Relaxed structures: R3m BaTiO3(11-20) on P-4m2 CdZnTe2(100) [zincblende (110)]

4 cells of BaTiO3(11-20) on 3 of CdZnTe2(100), with [1-10-1] along [011]; the film is strained by −2.5% and −4.1% in the plane and +1.8% along its normal. The learned potential PET-MAD placed the film on the substrate, for up to three pairs of terminations. DFT then relaxed up to 6 Å on each side of the interface, with the rest of the substrate held and the rest of the film rigid, and the same atoms of each slab alone.

The interface (28 Ba, 15 Cd, 84 O, 30 Te, 28 Ti and 15 Zn atoms), relaxed in r2SCAN+rVV10:
200
Lattice="4.4305 6.3806 0 -8.861 6.3806 0 0 0 56" pbc="T T F"
Te -2.219 4.465 7.117
Te 2.211 4.465 7.117
Te -2.219 10.846 7.117
Cd -4.434 5.92 7.836
Cd -0.004 5.92 7.836
Cd -4.434 12.3 7.836
Zn -2.218 3.23 9.423
Zn 2.213 3.23 9.423
Zn -2.218 9.61 9.423
Te -0.003 1.747 9.482
Te -4.434 8.128 9.482
Te -0.003 8.128 9.482
Cd 0 0 11.686
Te -2.215 4.653 11.686
Te 2.215 4.653 11.686
Cd -4.43 6.381 11.686
Cd 0 6.381 11.686
Te -2.215 11.034 11.686
Te 0 1.727 13.901
Zn -2.215 3.19 13.901
Zn 2.215 3.19 13.901
Te -4.431 8.108 13.901
Te 0 8.108 13.901
Zn -2.215 9.571 13.901
Cd 0 0 16.117
Te -2.215 4.653 16.117
Te 2.215 4.653 16.117
Cd -4.43 6.381 16.117
Cd 0 6.381 16.117
Te -2.215 11.034 16.117
Te 0 1.727 18.332
Zn -2.215 3.19 18.332
Zn 2.215 3.19 18.332
Te -4.431 8.108 18.332
Te 0 8.108 18.332
Zn -2.215 9.571 18.332
Cd 0 0 20.547
Te -2.215 4.653 20.547
Te 2.215 4.653 20.547
Cd -4.43 6.381 20.547
Cd 0 6.381 20.547
Te -2.215 11.034 20.547
Zn -2.193 9.525 22.676
Te -0.033 1.753 22.757
Zn -2.257 3.208 22.781
Te -4.407 8.087 22.819
Te -0.002 8.062 22.765
Zn -6.639 9.565 22.783
Te -6.624 4.912 24.655
Cd 4.3 6.385 24.937
Te 2.153 4.613 25.032
Cd -0.085 6.319 24.984
Te -2.232 4.529 25.092
Cd -4.289 6.43 25.135
Zn -2.233 9.403 26.307
Zn -2.247 2.787 27.124
Te -0.25 8.071 27.125
Zn -6.649 9.516 27.245
Te 0.121 1.434 27.318
Te -4.304 8.239 27.324
O 2.318 3.971 28.974
O -2.373 2.861 29.066
O -6.502 5.597 29.245
O -0.065 5.669 29.244
Ba 2.236 6.54 29.75
Ba -0.024 3.316 30.238
Ba -2.252 9.647 30.264
Ti -7.564 6.372 30.395
Ba -4.418 6.54 30.405
O -6.675 8.098 30.437
O -4.46 11.318 30.372
O -0.06 8.163 30.48
Ti -5.692 9.822 30.511
Ti -3.251 3.257 30.594
O -2.347 5.044 30.557
Ti -0.947 6.383 30.552
O -4.421 8.917 31.714
O -0.114 0.958 31.797
O -4.568 4.172 31.765
O 2.163 4.176 31.824
O -2.237 2.556 31.883
O -6.709 5.739 31.918
O -2.257 7.4 31.867
O -0.017 5.726 31.959
Ti -1.043 1.638 33.228
Ti -3.29 8.087 33.245
O -0.014 3.336 33.279
Ti -5.539 4.893 33.291
Ba -2.233 4.917 33.33
O -4.466 6.534 33.259
O 2.178 6.521 33.339
Ba -6.651 8.109 33.275
Ba -0.002 8.116 33.318
O -2.262 9.735 33.3
Ba -4.447 11.298 33.265
Ti 1.101 4.91 33.355
O -0.019 0.938 34.685
O -4.473 4.142 34.683
O 2.178 4.131 34.707
O -6.678 5.735 34.745
O -2.248 7.324 34.698
O -4.488 8.933 34.729
O -2.264 2.558 34.765
O -0.031 5.716 34.751
Ti -3.272 3.324 36.157
Ba 0 3.328 36.16
O -2.272 4.929 36.164
Ti -7.703 6.514 36.157
Ba -4.431 6.518 36.16
Ti -1.057 6.514 36.157
Ba 2.215 6.518 36.16
O -6.703 8.12 36.164
O -0.057 8.12 36.164
Ti -5.487 9.704 36.157
Ba -2.216 9.708 36.16
O -4.488 11.31 36.164
O -0.048 0.944 37.618
O -2.263 2.537 37.588
O -4.479 4.134 37.618
O 2.167 4.134 37.618
O -6.694 5.728 37.588
O -0.048 5.728 37.588
O -2.263 7.325 37.618
O -4.479 8.918 37.588
Ti -1.057 1.728 39.034
O -0.057 3.334 39.041
Ti -5.487 4.919 39.034
Ba -2.216 4.923 39.037
Ti 1.158 4.919 39.034
O -4.488 6.524 39.041
O 2.158 6.524 39.041
Ba -6.646 8.113 39.037
Ti -3.272 8.109 39.034
Ba 0 8.113 39.037
O -2.272 9.715 39.041
Ba -4.431 11.303 39.037
O -0.048 0.942 40.465
O -2.263 2.539 40.495
O -4.479 4.133 40.465
O 2.167 4.133 40.465
O -6.694 5.73 40.495
O -0.048 5.73 40.495
O -2.263 7.323 40.465
O -4.479 8.92 40.495
Ti -3.272 3.324 41.911
Ba 0 3.328 41.914
O -2.272 4.929 41.918
Ti -7.703 6.514 41.911
Ba -4.431 6.518 41.914
Ti -1.057 6.514 41.911
Ba 2.215 6.518 41.914
O -6.703 8.12 41.918
O -0.057 8.12 41.918
Ti -5.487 9.704 41.911
Ba -2.216 9.708 41.914
O -4.488 11.31 41.918
O -2.263 2.537 43.342
O -6.694 5.728 43.342
O -0.048 5.728 43.342
O -4.479 8.918 43.342
O -0.048 0.944 43.372
O -4.479 4.134 43.372
O 2.167 4.134 43.372
O -2.263 7.325 43.372
Ti -1.043 1.683 44.81
O -0.047 3.333 44.801
Ti -5.474 4.873 44.81
Ba -2.218 4.91 44.76
Ti 1.172 4.873 44.81
O -4.477 6.523 44.801
O 2.168 6.523 44.801
Ba -6.649 8.1 44.76
Ti -3.258 8.063 44.81
Ba -0.003 8.1 44.76
O -2.262 9.714 44.801
Ba -4.434 11.29 44.76
O -2.266 2.548 46.188
O -6.697 5.739 46.188
O -0.051 5.739 46.188
O -4.481 8.929 46.188
O -0.1 0.988 46.267
O -4.53 4.178 46.267
O 2.115 4.178 46.267
O -2.315 7.368 46.267
Ti -3.191 3.202 47.588
Ti -7.621 6.392 47.588
Ti -0.976 6.392 47.588
Ti -5.406 9.582 47.588
O -2.367 5.004 47.704
O -6.798 8.194 47.704
O -0.152 8.194 47.704
O -4.582 11.385 47.704
Ba -0.018 3.337 47.845
Ba -4.448 6.528 47.845
Ba 2.197 6.528 47.845
Ba -2.233 9.718 47.845
O -2.221 2.524 48.882
O -6.652 5.714 48.882
O -0.006 5.714 48.882
O -4.436 8.904 48.882

The strained slab of R3m BaTiO3(11-20) alone (28 Ba, 84 O and 28 Ti atoms), relaxed in r2SCAN+rVV10:
140
Lattice="4.4305 6.3806 0 -8.861 6.3806 0 0 0 33.6" pbc="T T F"
O -2.214 2.532 6.967
O -6.646 5.722 6.966
O -0.001 5.722 6.966
O -4.43 8.911 6.967
Ba -0.022 3.351 8.018
Ba -4.453 6.541 8.017
Ba 2.193 6.542 8.013
Ba -2.237 9.731 8.016
O -2.369 5.018 8.135
O -6.799 8.209 8.134
O -0.153 8.209 8.134
O -4.584 11.399 8.133
Ti -3.195 3.217 8.243
Ti -7.625 6.407 8.242
Ti -0.98 6.407 8.243
Ti -5.41 9.597 8.242
O -0.106 1.004 9.57
O -4.536 4.195 9.571
O 2.11 4.196 9.571
O -2.321 7.386 9.571
O -2.276 2.567 9.656
O -6.707 5.757 9.656
O -0.06 5.758 9.656
O -4.491 8.948 9.656
Ti -1.063 1.685 11.034
O -0.051 3.353 11.037
Ti -5.494 4.875 11.034
Ti 1.153 4.876 11.034
O -4.481 6.544 11.038
O 2.165 6.543 11.038
Ti -3.278 8.066 11.034
O -2.266 9.734 11.038
Ba -2.232 4.925 11.065
Ba -6.663 8.115 11.064
Ba -0.017 8.116 11.064
Ba -4.448 11.306 11.064
O -0.041 0.95 12.449
O -4.471 4.14 12.449
O 2.174 4.14 12.449
O -2.256 7.331 12.449
O -2.266 2.552 12.513
O -6.696 5.742 12.513
O -0.051 5.742 12.513
O -4.481 8.933 12.513
Ti -3.273 3.325 13.92
Ba -0.001 3.329 13.922
O -2.273 4.93 13.926
Ti -7.703 6.515 13.92
Ba -4.431 6.519 13.922
Ti -1.057 6.515 13.92
Ba 2.214 6.519 13.922
O -6.703 8.121 13.926
O -0.058 8.121 13.926
Ti -5.488 9.705 13.92
Ba -2.216 9.709 13.922
O -4.488 11.311 13.926
O -0.048 0.945 15.38
O -2.264 2.538 15.351
O -4.479 4.135 15.38
O 2.167 4.135 15.38
O -6.694 5.729 15.351
O -0.048 5.729 15.351
O -2.264 7.326 15.38
O -4.479 8.919 15.351
Ti -1.057 1.729 16.797
O -0.058 3.335 16.803
Ti -5.488 4.92 16.797
Ba -2.216 4.924 16.799
Ti 1.158 4.92 16.797
O -4.488 6.525 16.803
O 2.158 6.525 16.803
Ba -6.647 8.114 16.799
Ti -3.273 8.11 16.797
Ba -0.001 8.114 16.799
O -2.273 9.716 16.803
Ba -4.431 11.304 16.799
O -0.048 0.943 18.227
O -4.479 4.133 18.227
O 2.167 4.133 18.227
O -2.264 7.324 18.227
O -2.264 2.54 18.257
O -6.694 5.731 18.257
O -0.048 5.731 18.257
O -4.479 8.921 18.257
Ti -3.273 3.325 19.674
Ba -0.001 3.329 19.676
O -2.273 4.93 19.68
Ti -7.703 6.515 19.674
Ba -4.431 6.519 19.676
Ti -1.057 6.515 19.674
Ba 2.214 6.519 19.676
O -6.703 8.121 19.68
O -0.058 8.121 19.68
Ti -5.488 9.705 19.674
Ba -2.216 9.709 19.676
O -4.488 11.311 19.68
O -0.048 0.945 21.134
O -2.264 2.538 21.105
O -4.479 4.135 21.134
O 2.167 4.135 21.134
O -6.694 5.729 21.105
O -0.048 5.729 21.105
O -2.264 7.326 21.134
O -4.479 8.919 21.105
Ba -2.219 4.911 22.522
Ba -6.649 8.101 22.522
Ba -0.003 8.101 22.522
Ba -4.434 11.291 22.522
Ti -1.044 1.684 22.572
O -0.047 3.334 22.564
Ti -5.474 4.874 22.572
Ti 1.172 4.874 22.572
O -4.478 6.524 22.564
O 2.168 6.524 22.564
Ti -3.259 8.064 22.572
O -2.263 9.715 22.564
O -0.1 0.989 24.029
O -2.267 2.549 23.951
O -4.531 4.179 24.029
O 2.115 4.179 24.029
O -6.697 5.74 23.951
O -0.051 5.74 23.951
O -2.316 7.369 24.029
O -4.482 8.93 23.951
Ti -3.191 3.203 25.351
Ti -7.622 6.393 25.351
Ti -0.976 6.393 25.351
Ti -5.407 9.583 25.351
O -2.368 5.005 25.467
O -6.798 8.195 25.467
O -0.152 8.195 25.467
O -4.583 11.386 25.467
Ba -0.019 3.338 25.607
Ba -4.449 6.529 25.607
Ba 2.197 6.529 25.607
Ba -2.234 9.719 25.607
O -2.222 2.525 26.645
O -6.652 5.715 26.645
O -0.006 5.715 26.645
O -4.437 8.905 26.645

The interface (28 Ba, 15 Cd, 84 O, 30 Te, 28 Ti and 15 Zn atoms), relaxed in r2SCAN+rVV10:
200
Lattice="4.4305 6.3806 0 -8.861 6.3806 0 0 0 56" pbc="T T F"
Te -0.002 1.645 6.983
Te -4.432 8.025 6.983
Te -0.002 8.025 6.983
Zn -2.219 2.778 7.772
Zn -6.649 9.159 7.772
Zn -2.218 9.159 7.772
Cd 0.002 0.088 9.327
Cd -4.429 6.468 9.327
Cd 0.001 6.468 9.327
Te -2.216 4.718 9.496
Te 2.215 4.718 9.496
Te -2.216 11.098 9.496
Te 0 1.727 11.652
Zn -2.215 3.19 11.652
Zn 2.215 3.19 11.652
Te -4.431 8.108 11.652
Te 0 8.108 11.652
Zn -2.215 9.571 11.652
Cd 0 0 13.867
Te -2.215 4.653 13.867
Te 2.215 4.653 13.867
Cd -4.43 6.381 13.867
Cd 0 6.381 13.867
Te -2.215 11.034 13.867
Te 0 1.727 16.082
Zn -2.215 3.19 16.082
Zn 2.215 3.19 16.082
Te -4.431 8.108 16.082
Te 0 8.108 16.082
Zn -2.215 9.571 16.082
Cd 0 0 18.297
Te -2.215 4.653 18.297
Te 2.215 4.653 18.297
Cd -4.43 6.381 18.297
Cd 0 6.381 18.297
Te -2.215 11.034 18.297
Te 0 1.727 20.513
Zn -2.215 3.19 20.513
Zn 2.215 3.19 20.513
Te -4.431 8.108 20.513
Te 0 8.108 20.513
Zn -2.215 9.571 20.513
Te 2.179 4.674 22.648
Te -2.221 4.689 22.688
Cd -4.423 12.696 22.676
Cd -4.448 6.411 22.77
Cd -0.03 6.455 22.766
Te -2.21 11.003 22.79
Te 0.027 1.704 24.832
Zn -2.155 3.149 24.823
Zn -6.575 9.487 24.754
Te -0.082 8.275 24.962
Te -4.4 7.999 25.091
Zn -2.387 9.726 25.159
Cd 0.019 5.946 26.362
Te 2.233 4.504 26.881
Cd 4.163 6.456 27.032
Te -2.085 4.368 27.134
Cd -4.337 6.048 27.187
Te -2.424 11.183 27.414
O -3.475 6.583 29.143
O 3.484 6.551 29.194
O 1.397 2.921 29.476
O -0.706 9.324 29.47
Ba -5.266 10.344 30.143
Ba -0.985 6.98 30.232
O 1.211 5.541 30.433
Ba -3.081 3.953 30.483
Ba -7.557 7.005 30.473
O -1.022 2.413 30.639
Ti 0.387 3.732 30.647
O -5.424 5.52 30.639
Ti 2.507 7.006 30.637
O -3.19 8.784 30.584
Ti -1.814 10.103 30.596
Ti -4.18 7.036 30.72
O 1.184 7.915 31.874
O -5.428 7.991 31.886
O -0.935 4.79 31.99
O -3.101 6.319 31.963
O 3.482 6.273 31.952
O -3.214 11.101 31.991
O 1.269 3.157 32.114
O -0.959 9.514 32.108
O -3.125 3.907 33.391
Ti -1.923 5.426 33.427
Ba 1.326 5.492 33.442
O -7.573 7.095 33.391
Ti 0.238 8.618 33.396
Ti -6.396 8.656 33.433
Ba -3.111 8.678 33.445
Ti -4.15 11.79 33.41
Ba -0.903 2.279 33.452
Ba -5.325 5.471 33.461
O -0.928 7.105 33.459
O -5.364 10.282 33.468
O -0.912 4.689 34.839
O -5.354 7.877 34.82
O 1.298 7.893 34.816
O -3.13 11.08 34.837
O 1.291 3.092 34.897
O -3.148 6.295 34.886
O 3.499 6.306 34.889
O -0.918 9.491 34.901
O -0.935 2.295 36.308
Ba -3.094 3.883 36.304
Ti 0.28 3.879 36.301
O -5.366 5.485 36.308
O 1.28 5.485 36.308
Ba -7.524 7.074 36.304
Ti -4.15 7.069 36.301
Ba -0.879 7.074 36.304
Ti 2.495 7.069 36.301
O -3.151 8.675 36.308
Ba -5.309 10.264 36.304
Ti -1.935 10.26 36.301
O 1.289 3.093 37.732
O -3.142 6.283 37.732
O 3.504 6.283 37.732
O -0.926 9.474 37.732
O -0.926 4.69 37.761
O -5.357 7.88 37.761
O 1.289 7.88 37.761
O -3.141 11.071 37.761
Ba -0.879 2.288 39.181
O -3.151 3.89 39.185
Ba -5.309 5.478 39.181
Ti -1.935 5.474 39.178
Ba 1.337 5.478 39.181
O -7.581 7.08 39.185
O -0.935 7.08 39.185
Ti -6.366 8.665 39.178
Ba -3.094 8.669 39.181
Ti 0.28 8.665 39.178
O -5.366 10.27 39.185
Ti -4.15 11.855 39.178
O 1.289 3.095 40.639
O -0.926 4.688 40.609
O -3.142 6.285 40.639
O 3.504 6.285 40.639
O -5.357 7.878 40.609
O 1.289 7.878 40.609
O -0.926 9.475 40.639
O -3.142 11.069 40.609
O -0.935 2.295 42.062
Ba -3.094 3.883 42.058
Ti 0.28 3.879 42.055
O -5.366 5.485 42.062
O 1.28 5.485 42.062
Ba -7.524 7.074 42.058
Ti -4.15 7.069 42.055
Ba -0.879 7.074 42.058
Ti 2.495 7.069 42.055
O -3.151 8.675 42.062
Ba -5.309 10.264 42.058
Ti -1.935 10.26 42.055
O 1.289 3.093 43.486
O -0.926 4.69 43.516
O -3.142 6.283 43.486
O 3.504 6.283 43.486
O -5.357 7.88 43.516
O 1.289 7.88 43.516
O -0.926 9.474 43.486
O -3.141 11.071 43.516
Ba -0.881 2.275 44.904
O -3.14 3.888 44.945
Ba -5.312 5.465 44.904
Ba 1.334 5.465 44.904
O -7.571 7.079 44.945
O -0.925 7.079 44.945
Ba -3.096 8.656 44.904
O -5.356 10.269 44.945
Ti -1.921 5.428 44.953
Ti -6.352 8.619 44.953
Ti 0.294 8.619 44.953
Ti -4.137 11.809 44.953
O 1.286 3.104 46.332
O -3.144 6.294 46.332
O 3.501 6.294 46.332
O -0.929 9.485 46.332
O -0.978 4.734 46.41
O -5.409 7.924 46.41
O 1.237 7.924 46.41
O -3.193 11.114 46.41
Ti 0.361 3.757 47.732
Ti -4.069 6.948 47.732
Ti 2.577 6.948 47.732
Ti -1.854 10.138 47.732
O -1.03 2.369 47.848
O -5.46 5.56 47.848
O 1.185 5.56 47.848
O -3.245 8.75 47.848
Ba -3.112 3.893 47.989
Ba -7.542 7.083 47.989
Ba -0.896 7.083 47.989
Ba -5.327 10.274 47.989
O 1.331 3.079 49.026
O -3.1 6.269 49.026
O 3.546 6.269 49.026
O -0.884 9.46 49.026
